Relaxed structures from a DFT study of Pb on Si's site in SiO2 (P3221)

They can include metastable forms and reference structures, such as a clean host or a free molecule. Learned potentials proposed many of the starting structures, and made any amorphous part.

A periodic cell (O96PbSi47), relaxed in r2SCAN:
144
Lattice="-12.2978 4.2601 0 -2.4596 -12.7802 0 7.3787 4.2601 10.8319" pbc="T T T"
Si -13.409 -6.262 0.014
Si -8.52 -6.269 0.005
Si -3.606 -6.253 0.021
Si -10.98 -1.981 0.005
Si -8.583 2.247 0.046
O -4.635 -10.265 0.642
O -4.614 -1.749 0.607
O -11.984 2.653 0.567
O -11.942 -6.108 0.652
O -7.074 -6.007 0.667
O -2.174 -5.947 0.697
O -9.523 -1.782 0.675
O -7.112 2.456 0.669
O -2.158 -11 1.148
O -9.499 -6.913 1.122
O -2.141 -2.413 1.121
O -4.638 1.771 1.15
O -4.615 -6.777 1.168
O -7.045 -2.542 1.172
O -12.012 -2.431 1.16
O -9.583 1.813 1.236
Si -3.617 -10.762 1.794
Si -10.949 -6.679 1.784
Si -6.064 -6.519 1.821
Si -1.157 -6.478 1.838
Si -8.506 -2.323 1.812
Si -3.601 -2.215 1.779
Si -6.087 1.979 1.826
Si -11.077 2.074 1.769
O 0.564 -3.57 2.267
O -11.539 -8.038 2.417
O -1.671 -7.877 2.449
O -8.993 -3.748 2.396
O -4.107 -3.607 2.424
O -6.599 -7.899 2.458
O -6.581 0.585 2.479
O -1.667 0.635 2.451
O -3.557 -1.097 2.947
O -3.547 -9.642 2.955
O -10.822 -5.601 2.967
O -5.956 -5.399 2.98
O -8.431 -1.228 3.009
O 1.263 -1.153 3.01
O -6.01 3.112 2.982
O -1.098 -5.396 3.051
Si -9.982 -4.354 3.526
Si -0.294 -4.081 3.536
Si -7.548 -8.505 3.617
Si -2.604 -8.511 3.607
Si -5.012 -4.248 3.602
Si -7.5 -0.062 3.646
Si -2.638 0.054 3.606
Si -10.028 4.213 3.62
O -11.078 -3.24 3.923
O -1.274 -2.932 4.116
O -8.485 -7.34 4.229
O -3.587 1.219 4.193
O -3.538 -7.373 4.261
O -5.96 -3.135 4.282
O -8.451 1.08 4.271
O 1.377 1.136 4.253
O -4.042 -4.852 4.745
O -1.679 -9.144 4.768
O -9.097 -4.838 4.798
O 0.708 -4.367 4.77
O -6.551 -0.656 4.813
O -1.754 -0.51 4.842
O -9.09 3.582 4.772
O -4.165 3.688 4.81
Si -8.55 -6.235 5.411
Si -3.57 -6.241 5.412
Pb 1.357 -6.152 5.423
Si -1.201 -1.924 5.392
Si -8.551 2.208 5.422
Si -3.636 2.286 5.408
Si 1.29 2.253 5.419
Si -5.983 -2.022 5.454
O -7.083 -5.997 6.038
O -4.503 -1.748 6.027
O 0.287 -1.736 5.994
O -9.067 -1.522 6.05
O -2.098 -6.042 6.056
O -7.107 2.483 6.085
O -2.174 2.48 6.06
O 2.752 2.488 6.051
O -4.6 -6.697 6.571
O -2.101 -2.496 6.61
O 2.73 -2.55 6.572
O -4.63 1.756 6.564
O 0.284 1.772 6.593
O -7.079 6.02 6.577
O -6.853 -2.562 6.718
O 0.271 -6.953 6.927
Si -6.072 -6.491 7.199
Si -3.567 -2.269 7.239
Si 1.258 -2.284 7.17
Si -6.075 2.003 7.231
Si -1.186 1.965 7.233
Si 3.754 1.993 7.215
Si -1.238 -6.555 7.334
Si -8.332 -2.25 7.293
O 3.191 -7.848 7.765
O 0.725 -3.689 7.784
O -4.119 4.895 7.832
O -1.89 -7.899 7.913
O -4.109 -3.656 7.859
O -6.567 0.615 7.887
O -1.683 0.567 7.869
O 3.232 0.608 7.855
O -6.022 -5.379 8.37
O -3.545 -1.171 8.426
O 1.349 -1.175 8.351
O -1.181 3.044 8.44
O -5.984 3.131 8.386
O 3.82 3.13 8.36
O -1.203 -5.384 8.452
O 3.993 -5.5 8.553
Si 2.287 -8.477 8.961
Si -5.065 -4.255 9.02
Si -0.184 -4.258 9.003
Si 2.285 -0.029 9.002
Si -5.037 4.279 9.013
Si -7.431 -0.001 9.103
Si -2.616 -0.014 9.059
Si -0.282 4.208 9.096
O -1.049 -3.05 9.611
O 1.362 -7.36 9.657
O -5.992 -3.098 9.658
O 3.896 -3.134 9.717
O -3.546 1.146 9.683
O 1.357 1.121 9.65
O -5.967 5.426 9.66
O -1.219 5.326 9.775
O 5.72 3.694 10.095
O -4.144 -4.898 10.185
O 0.768 -4.865 10.161
O 3.216 -0.645 10.17
O 0.725 3.61 10.207
O -4.081 3.663 10.161
O -6.452 -0.558 10.259
O -1.706 -0.614 10.255
Si 1.288 -6.245 10.822
Si 1.302 2.236 10.821
Si 6.237 2.332 10.775

A periodic cell (O96PbSi47, charge -1, net moment 1 μB), relaxed in r2SCAN:
144
Lattice="-12.2978 4.2601 0 -2.4596 -12.7802 0 7.3787 4.2601 10.8319" pbc="T T T"
Si -8.424 -6.287 0.032
Si -1.193 -1.99 0.031
Pb -13.532 -5.968 0.132
O -11.457 -5.822 0.513
O -6.931 -6.017 0.587
O -2.168 -5.973 0.578
O -12.016 2.461 0.633
O -7.093 2.535 0.6
O -4.556 -10.3 0.666
O -4.646 -1.764 0.669
O -9.599 -1.724 0.68
O -7.114 -2.464 1.141
O -9.538 1.77 1.15
O -4.615 1.848 1.126
O -4.539 -6.745 1.206
O -12.033 -2.566 1.151
O -2.191 -2.447 1.226
O -9.263 -6.831 1.311
O -2.299 -11.502 1.578
Si -1.202 -6.534 1.748
Si -10.788 -6.491 1.786
Si -6.018 -6.539 1.812
Si -3.674 -2.302 1.845
Si -8.558 -2.215 1.812
Si -10.998 2.002 1.792
Si -6.081 2.046 1.758
Si -3.725 -10.905 1.943
O -11.568 -7.822 2.3
O -6.558 -7.929 2.423
O -1.776 -7.917 2.371
O -4.163 -3.729 2.426
O -11.495 0.608 2.443
O -6.577 0.648 2.396
O -9.029 -3.612 2.459
O -2.134 0.653 2.517
O -1.089 -5.427 2.929
O 1.358 -1.123 2.934
O -6.029 3.15 2.937
O -3.633 -9.692 3.036
O -6.024 -5.449 3.009
O -8.459 -1.089 2.97
O -10.77 -5.487 3.073
O -3.72 -1.283 3.103
Si -10.027 4.349 3.481
Si -7.514 -8.524 3.588
Si -2.664 -8.532 3.586
Si -5.086 -4.296 3.634
Si -0.149 -4.287 3.582
Si -7.485 0.042 3.591
Si -9.9 -4.266 3.651
Si -2.846 -0.084 3.736
O -3.556 -7.356 4.229
O -1.078 -3.136 4.222
O 1.36 1.194 4.218
O -8.414 -7.364 4.251
O -10.853 -3.136 4.292
O -6.001 -3.127 4.256
O -8.382 1.206 4.253
O -3.783 0.981 4.491
O -9.048 3.749 4.616
O -1.675 -9.095 4.74
O -6.523 -0.605 4.712
O -4.116 3.591 4.726
O -4.167 -4.897 4.821
O 0.775 -4.907 4.754
O -8.918 -4.828 4.804
O -1.752 -0.659 4.776
Si -8.506 2.417 5.318
Si -8.48 -6.252 5.42
Si -3.624 -6.287 5.436
Si 1.33 -6.261 5.434
Si -6.049 -1.983 5.404
Si -1.165 -2.026 5.395
Si 1.298 2.297 5.387
Si -3.691 2.24 5.495
O -7.053 2.838 5.899
O 0.289 -1.725 6.02
O 2.751 2.532 6.048
O -7.025 -6.068 6.077
O -2.165 -6.022 6.072
O -4.596 -1.783 6.077
O -9.549 -1.693 6.129
O -2.206 2.433 6.091
O -7.089 -2.43 6.547
O 2.783 -2.315 6.496
O 0.289 1.796 6.548
O -4.603 -6.883 6.577
O 0.302 -6.789 6.561
O -2.133 -2.576 6.558
O -7.072 6.058 6.555
O -4.702 1.919 6.706
Si -6.228 2.191 7.129
Si -6.052 -6.615 7.244
Si -1.138 -6.509 7.221
Si -3.585 -2.33 7.225
Si 1.329 -2.174 7.174
Si -1.157 1.982 7.238
Si 3.77 2.044 7.202
Si -8.505 -2.195 7.27
O -7.027 0.839 7.455
O -4.076 -3.746 7.81
O 0.851 -3.576 7.822
O -1.672 -7.879 7.879
O -9.019 -3.595 7.886
O -1.611 0.587 7.903
O 3.258 0.668 7.873
O -4.207 4.806 7.867
O 1.362 -1.063 8.349
O -5.935 -5.53 8.41
O -1 -5.374 8.36
O -3.456 -1.208 8.38
O -1.082 3.128 8.382
O -6.2 3.172 8.413
O 3.845 3.173 8.354
O 3.873 -5.355 8.453
Si -7.605 0.254 8.854
Si 2.329 -8.486 9.027
Si -5.103 -4.256 8.977
Si -0.058 -4.227 8.995
Si 2.29 0.07 9.023
Si -5.164 4.239 9.047
Si -0.17 4.293 9.027
Si -2.549 -0.065 9.062
O -6.108 -3.11 9.372
O 3.649 -2.965 9.555
O 1.345 1.232 9.624
O -1.116 5.445 9.639
O 1.388 -7.348 9.668
O -1.016 -3.127 9.677
O -3.468 1.104 9.675
O -6.064 5.402 9.707
O -6.352 0.093 9.814
O 0.907 -4.834 10.141
O -4.181 -4.823 10.201
O -1.588 -0.652 10.222
O 3.174 -0.518 10.245
O -4.229 3.567 10.176
O 5.677 3.645 10.205
O 0.761 3.705 10.215
Si 1.368 -6.22 10.827
Si 3.729 -1.934 10.799
Si -3.649 2.209 10.827
Si 1.278 2.307 10.829
Si -1.186 6.571 10.806

A periodic cell (O96PbSi47, charge -2), relaxed in r2SCAN:
144
Lattice="-12.2978 4.2601 0 -2.4596 -12.7802 0 7.3787 4.2601 10.8319" pbc="T T T"
Si -13.43 -6.229 0.022
Si -11.017 -1.994 0.022
Si -8.617 2.254 0.029
O -4.672 -1.749 0.638
O -12.072 2.616 0.62
O -4.656 -10.299 0.666
O -11.965 -6.027 0.663
O -7.106 -5.999 0.713
O -2.187 -5.946 0.66
O -9.558 -1.784 0.672
O -7.193 2.476 0.745
O -9.539 -6.966 1.031
O -2.252 -2.484 1.028
O -4.63 -6.754 1.148
O -7.105 -2.6 1.111
O -9.672 1.729 1.143
O -4.688 1.809 1.068
O -2.166 -10.98 1.162
O -12.049 -2.381 1.197
Si -10.956 -6.683 1.746
Si -3.628 -10.778 1.819
Si -6.068 -6.515 1.835
Si -8.542 -2.354 1.804
Si -3.638 -2.192 1.81
Si -11.123 2.02 1.782
Si -6.098 1.98 1.823
Si -1.203 -6.43 1.856
O -11.595 -8.06 2.297
O -9.065 -3.744 2.407
O 0.514 -3.59 2.368
O -6.573 -7.914 2.458
O -1.717 -7.832 2.457
O -4.18 -3.569 2.464
O -6.548 0.581 2.486
O -1.615 0.62 2.507
O -3.567 -9.622 2.947
O -3.634 -0.974 2.864
O -10.735 -5.717 2.987
O -5.95 -5.42 3.012
O -1.248 -5.309 3.03
O -8.387 -1.226 2.958
O 1.294 -1.193 3.007
O -5.974 3.094 2.993
Si -0.679 -3.849 3.463
Si -7.51 -8.526 3.626
Si -2.618 -8.503 3.616
Si -10.046 -4.365 3.575
O -1.71 -2.609 3.621
Si -7.472 -0.086 3.643
Si -10.008 4.208 3.56
Si -5.034 -4.251 3.652
Si -2.605 0.001 3.651
O -11.171 -3.393 4.033
O -8.448 -7.38 4.249
O -8.435 1.065 4.249
O 1.408 1.127 4.212
O -3.543 1.212 4.204
O -3.559 -7.39 4.3
O -6.003 -3.179 4.359
O -1.683 -9.172 4.743
O -8.995 3.608 4.664
O -9.027 -4.867 4.755
O -4.036 -4.868 4.764
O -6.518 -0.667 4.805
O -4.122 3.673 4.813
O -1.782 -0.583 4.897
Pb 1.373 -5.7 5.024
O -0.239 -3.645 5.012
Si -1.143 -2.128 5.249
Si -8.514 -6.235 5.396
Si -3.54 -6.247 5.448
Si -8.545 2.226 5.368
Si 1.321 2.239 5.384
Si -3.602 2.267 5.413
Si -5.99 -2.028 5.503
O -8.974 -1.666 5.927
O -7.045 -6.015 6.033
O -4.484 -1.741 5.999
O 2.782 2.456 6.014
O -2.081 -6.073 6.07
O 0.197 -1.495 6.066
O -7.106 2.47 6.062
O -2.15 2.483 6.072
O -2.116 -2.633 6.488
O 2.67 -2.451 6.474
O -4.575 -6.693 6.61
O -4.62 1.759 6.564
O 0.322 1.76 6.564
O -7.04 6.025 6.573
O 0.44 -6.672 6.781
O -6.771 -2.527 6.83
Si 1.207 -2.164 7.118
Si -6.05 -6.48 7.213
Si -3.512 -2.285 7.172
Si -8.34 -2.247 7.229
Si -6.075 2.001 7.212
Si -1.127 2.008 7.228
Si 3.789 2.018 7.19
Si -1.04 -6.497 7.264
O -8.992 -3.619 7.811
O 0.761 -3.585 7.756
O -4.096 4.903 7.846
O -1.651 -7.857 7.934
O -4.107 -3.622 7.874
O -6.572 0.628 7.888
O 3.287 0.637 7.861
O -1.634 0.669 7.958
O -3.445 -1.16 8.347
O -5.991 3.15 8.349
O 3.834 3.166 8.32
O -6.02 -5.36 8.378
O -1.157 -5.338 8.424
O 1.388 -1.122 8.356
O -1.077 3.164 8.352
O 3.927 -5.464 8.498
Si 2.31 -8.449 8.932
Si -0.129 -4.218 8.941
Si -5.07 -4.221 9.018
Si 2.309 0.023 8.993
Si -5.042 4.282 8.997
Si -0.16 4.298 9.04
Si -7.486 0.002 9.068
Si -2.598 0.003 9.063
O 1.374 -7.336 9.621
O -0.993 -3.013 9.579
O 1.373 1.186 9.605
O -5.97 5.436 9.629
O -5.994 -3.078 9.683
O 3.867 -3.099 9.68
O -3.589 1.108 9.717
O -1.136 5.409 9.69
O 0.829 -4.821 10.115
O 5.675 3.693 10.117
O -4.177 -4.874 10.205
O 3.212 -0.598 10.184
O -6.518 -0.549 10.245
O -4.109 3.643 10.15
O 0.707 3.646 10.24
O -1.708 -0.605 10.271
Si 1.288 -6.221 10.778
Si -1.142 -2.012 10.82
Si 3.753 -1.971 10.828
Si 1.269 2.252 10.818
Si 6.173 2.317 10.766
